Relaxed surfaces of SrAuGa6 (P4/mmm)

Miller indices refer to the conventional cell with roughly a = 4.6 Å, c = 8.0 Å. A slab's termination, or an adsorbate's site, needn't be the most stable one. Unless it was free, the lattice is the bulk crystal's, which may come from another functional.

A (001) slab (4 Au, 24 Ga and 4 Sr atoms), relaxed in RPBE with the first 16 atoms held:
32
Lattice="4.6263 0 0 0 9.2525 0 0 0 30.4366" pbc="T T F"
Au 0 0 11.778
Au 0 4.626 11.778
Ga 2.313 0 13.202
Ga 0 2.313 13.202
Ga 2.313 4.626 13.202
Ga 0 6.939 13.202
Ga 2.313 2.313 14.581
Ga 2.313 6.939 14.581
Sr 0 0 15.856
Sr 0 4.626 15.856
Ga 2.313 2.313 17.131
Ga 2.313 6.939 17.131
Ga 2.313 0 18.51
Ga 0 2.313 18.51
Ga 2.313 4.626 18.51
Ga 0 6.939 18.51
Sr 0.001 0.005 8.029
Sr 4.626 4.631 8.028
Ga 2.313 2.325 8.72
Ga 2.313 6.951 8.721
Ga 2.313 0.01 10.343
Ga 0.001 2.314 10.345
Ga 2.314 4.635 10.343
Ga 4.625 6.94 10.345
Au 4.556 4.593 19.937
Au 0.07 9.22 19.936
Ga 2.591 0.71 21.387
Ga 0.472 2.329 21.372
Ga 2.037 5.335 21.386
Ga 4.155 6.955 21.372
Ga 1.69 7.846 22.448
Ga 2.938 3.22 22.45

A (001) slab (4 Au, 24 Ga and 4 Sr atoms), relaxed in RPBE with the first 16 atoms held:
32
Lattice="4.6263 0 0 0 9.2525 0 0 0 30.4366" pbc="T T F"
Sr 0.001 0.005 6.779
Sr 4.626 4.631 6.778
Ga 2.313 2.325 7.47
Ga 2.313 6.951 7.471
Ga 2.313 0.01 9.093
Ga 0.001 2.314 9.095
Ga 2.314 4.635 9.093
Ga 4.625 6.94 9.095
Au 0 0 10.528
Au 0 4.626 10.528
Ga 2.313 0 11.952
Ga 0 2.313 11.952
Ga 2.313 4.626 11.952
Ga 0 6.939 11.952
Ga 2.313 2.313 13.331
Ga 2.313 6.939 13.331
Sr 0.005 0.001 14.567
Sr 4.621 4.627 14.567
Ga 2.33 2.317 15.886
Ga 2.296 6.944 15.886
Ga 0.012 2.219 17.269
Ga 2.229 4.597 17.294
Ga 4.614 6.845 17.269
Ga 2.397 9.223 17.294
Au 4.489 4.494 18.706
Au 0.137 9.12 18.705
Ga 0.502 2.247 20.135
Ga 4.125 6.874 20.134
Ga 2.632 0.617 20.158
Ga 1.995 5.242 20.158
Ga 2.965 3.14 21.211
Ga 1.663 7.766 21.209

A (001) slab (4 Au, 24 Ga and 4 Sr atoms), relaxed in RPBE with the first 16 atoms held:
32
Lattice="4.6263 0 0 0 9.2525 0 0 0 30.4366" pbc="T T F"
Ga 2.938 3.22 6.736
Ga 1.69 7.846 6.739
Ga 2.591 0.71 7.8
Ga 0.472 2.329 7.814
Ga 2.037 5.335 7.801
Ga 4.155 6.955 7.815
Au 4.556 4.593 9.25
Au 0.07 9.22 9.251
Ga 2.313 0 10.677
Ga 0 2.313 10.677
Ga 2.313 4.626 10.677
Ga 0 6.939 10.677
Ga 2.313 2.313 12.056
Ga 2.313 6.939 12.056
Sr 0 0 13.331
Sr 0 4.626 13.331
Ga 2.326 2.308 14.596
Ga 2.3 6.934 14.596
Ga 0.012 2.332 16.003
Ga 2.312 4.624 16.008
Ga 4.614 6.959 16.003
Ga 2.314 9.251 16.008
Au 0.003 0.02 17.449
Au 4.624 4.646 17.449
Ga 2.314 0.026 18.873
Ga 0.002 2.332 18.87
Ga 2.312 4.651 18.873
Ga 4.625 6.958 18.87
Ga 2.313 2.341 20.496
Ga 2.313 6.967 20.495
Sr 0.001 0.021 21.191
Sr 4.625 4.647 21.193

A (001) slab with O added as an adsorbate (8 Au, 48 Ga, 1 O and 8 Sr atoms), relaxed in RPBE with the first 32 atoms held:
65
Lattice="9.2525 0 0 0 9.2525 0 0 0 30.4366" pbc="T T F"
Ga 2.938 3.22 6.736
Ga 7.564 3.22 6.736
Ga 1.69 7.846 6.739
Ga 6.316 7.846 6.739
Ga 2.591 0.71 7.8
Ga 7.217 0.71 7.8
Ga 0.472 2.329 7.814
Ga 5.098 2.329 7.814
Ga 2.037 5.335 7.801
Ga 6.663 5.335 7.801
Ga 4.155 6.955 7.815
Ga 8.782 6.955 7.815
Au 4.556 4.593 9.25
Au 9.182 4.593 9.25
Au 0.07 9.22 9.251
Au 4.697 9.22 9.251
Ga 2.313 0 10.677
Ga 6.939 0 10.677
Ga 0 2.313 10.677
Ga 4.626 2.313 10.677
Ga 2.313 4.626 10.677
Ga 6.939 4.626 10.677
Ga 0 6.939 10.677
Ga 4.626 6.939 10.677
Ga 2.313 2.313 12.056
Ga 6.939 2.313 12.056
Ga 2.313 6.939 12.056
Ga 6.939 6.939 12.056
Sr 0 0 13.331
Sr 4.626 0 13.331
Sr 0 4.626 13.331
Sr 4.626 4.626 13.331
Ga 2.302 2.302 14.606
Ga 6.938 2.304 14.595
Ga 2.29 6.928 14.595
Ga 6.924 6.93 14.591
Ga 4.626 2.316 15.951
Ga 9.247 2.322 16.011
Ga 2.3 4.622 16.002
Ga 6.963 4.625 15.997
Ga 9.233 6.942 16
Ga 4.613 6.952 15.973
Ga 2.311 9.241 16.003
Ga 6.958 9.239 15.997
Au 9.246 0.003 17.447
Au 4.64 4.682 17.377
Au 4.643 9.212 17.399
Au 9.243 4.635 17.464
Ga 4.778 2.326 18.686
Ga 9.048 2.311 18.833
Ga 2.338 4.771 18.831
Ga 2.322 9.102 18.836
Ga 6.875 4.693 18.905
Ga 9.201 6.946 18.865
Ga 6.882 9.188 18.906
Ga 4.624 6.936 18.955
Ga 2.307 2.31 20.021
Ga 6.937 2.32 20.476
Ga 2.307 6.938 20.543
Ga 6.859 6.942 20.569
Sr 9.21 4.656 21.144
Sr 9.21 9.221 21.151
Sr 4.43 0.307 21.326
Sr 4.426 4.317 21.341
O 3.169 2.311 21.778

A (001) slab with O added as an adsorbate (8 Au, 48 Ga, 1 O and 8 Sr atoms), relaxed in RPBE with the first 32 atoms held:
65
Lattice="9.2525 0 0 0 9.2525 0 0 0 30.4366" pbc="T T F"
Ga 2.938 3.22 6.736
Ga 7.564 3.22 6.736
Ga 1.69 7.846 6.739
Ga 6.316 7.846 6.739
Ga 2.591 0.71 7.8
Ga 7.217 0.71 7.8
Ga 0.472 2.329 7.814
Ga 5.098 2.329 7.814
Ga 2.037 5.335 7.801
Ga 6.663 5.335 7.801
Ga 4.155 6.955 7.815
Ga 8.782 6.955 7.815
Au 4.556 4.593 9.25
Au 9.182 4.593 9.25
Au 0.07 9.22 9.251
Au 4.697 9.22 9.251
Ga 2.313 0 10.677
Ga 6.939 0 10.677
Ga 0 2.313 10.677
Ga 4.626 2.313 10.677
Ga 2.313 4.626 10.677
Ga 6.939 4.626 10.677
Ga 0 6.939 10.677
Ga 4.626 6.939 10.677
Ga 2.313 2.313 12.056
Ga 6.939 2.313 12.056
Ga 2.313 6.939 12.056
Ga 6.939 6.939 12.056
Sr 0 0 13.331
Sr 4.626 0 13.331
Sr 0 4.626 13.331
Sr 4.626 4.626 13.331
Ga 2.32 2.295 14.595
Ga 6.947 2.295 14.591
Ga 2.31 6.913 14.605
Ga 6.935 6.913 14.595
Ga 0.001 2.343 15.996
Ga 4.636 2.344 15.993
Ga 2.314 4.61 16.014
Ga 6.94 4.605 16.002
Ga 4.627 6.944 15.996
Ga 9.248 6.943 15.999
Ga 2.315 9.24 15.953
Ga 6.942 9.234 15.974
Au 4.68 0.025 17.39
Au 9.206 0.025 17.39
Au 4.632 4.629 17.451
Au 9.248 4.628 17.453
Ga 2.313 0.169 18.687
Ga 2.316 4.445 18.838
Ga 4.783 6.963 18.827
Ga 9.115 6.962 18.827
Ga 4.695 2.264 18.898
Ga 9.185 2.263 18.899
Ga 6.942 4.587 18.873
Ga 6.941 0.004 18.962
Ga 2.322 6.949 20.019
Ga 2.317 2.321 20.469
Ga 6.946 6.945 20.542
Ga 6.944 2.251 20.566
Sr 4.657 4.589 21.145
Sr 9.227 4.589 21.147
Sr 0.312 9.063 21.334
Sr 4.328 9.067 21.33
O 2.322 7.811 21.778

A (001) slab (8 Au, 48 Ga and 8 Sr atoms), relaxed in RPBE with the first 32 atoms held:
64
Lattice="9.2525 0 0 0 9.2525 0 0 0 30.4366" pbc="T T F"
Ga 2.938 3.22 6.736
Ga 7.564 3.22 6.736
Ga 1.69 7.846 6.739
Ga 6.316 7.846 6.739
Ga 2.591 0.71 7.8
Ga 7.217 0.71 7.8
Ga 0.472 2.329 7.814
Ga 5.098 2.329 7.814
Ga 2.037 5.335 7.801
Ga 6.663 5.335 7.801
Ga 4.155 6.955 7.815
Ga 8.782 6.955 7.815
Au 4.556 4.593 9.25
Au 9.182 4.593 9.25
Au 0.07 9.22 9.251
Au 4.697 9.22 9.251
Ga 2.313 0 10.677
Ga 6.939 0 10.677
Ga 0 2.313 10.677
Ga 4.626 2.313 10.677
Ga 2.313 4.626 10.677
Ga 6.939 4.626 10.677
Ga 0 6.939 10.677
Ga 4.626 6.939 10.677
Ga 2.313 2.313 12.056
Ga 6.939 2.313 12.056
Ga 2.313 6.939 12.056
Ga 6.939 6.939 12.056
Sr 0 0 13.331
Sr 4.626 0 13.331
Sr 0 4.626 13.331
Sr 4.626 4.626 13.331
Ga 2.318 2.309 14.596
Ga 6.944 2.308 14.596
Ga 2.308 6.933 14.596
Ga 6.934 6.933 14.597
Ga 0.003 2.322 15.993
Ga 4.63 2.322 15.993
Ga 2.311 4.622 15.999
Ga 6.937 4.622 15.999
Ga 4.622 6.947 15.994
Ga 9.249 6.948 15.994
Ga 2.314 9.249 15.997
Ga 6.94 9.249 15.997
Au 0.001 0.009 17.429
Au 4.627 0.009 17.43
Au 4.624 4.635 17.432
Au 9.25 4.635 17.432
Ga 4.618 2.319 18.849
Ga 9.25 2.32 18.849
Ga 0.005 6.947 18.849
Ga 4.628 6.947 18.849
Ga 2.311 0.008 18.854
Ga 6.937 0.005 18.854
Ga 2.314 4.635 18.856
Ga 6.94 4.635 18.856
Ga 2.311 2.325 20.445
Ga 6.938 2.322 20.442
Ga 2.313 6.952 20.446
Ga 6.939 6.951 20.443
Sr 0.001 0.004 21.183
Sr 4.624 0.004 21.183
Sr 4.625 4.631 21.181
Sr 9.25 4.632 21.182
